Relaxed structures: PdSn2 with Pb on 6 of 16 Sn sites

The cell and atoms relaxed within their starting symmetry. The learned potential PET-MAD chose the sites of any additives.

The crystal (Pb6Pd8Sn10), relaxed in r2SCAN:
{"group": "Cc", "cell": {"a": 9.27, "b": 25.13, "c": 6.605, "beta": 134.53}, "sites": [["Pb", "4a", 0.0268, 0.1234, 0.9993], ["Pb", "4a", 0.1214, 0.2491, 0.4926], ["Pb", "4a", 0.1359, 0.2501, 0.0075], ["Pd", "4a", 0.3713, 0.3235, 0.9886], ["Pd", "4a", 0.3737, 0.4373, 0.9928], ["Pd", "4a", 0.3803, 0.0621, 0.5079], ["Pd", "4a", 0.3835, 0.1759, 0.5106], ["Sn", "4a", 0.0311, 0.3776, 0.8141], ["Sn", "4a", 0.1277, 0.4991, 0], ["Sn", "4a", 0.1277, 0.0004, 0.0022], ["Sn", "4a", 0.2042, 0.3785, 0.5004], ["Sn", "4a", 0.2165, 0.1217, 0.6841]]}
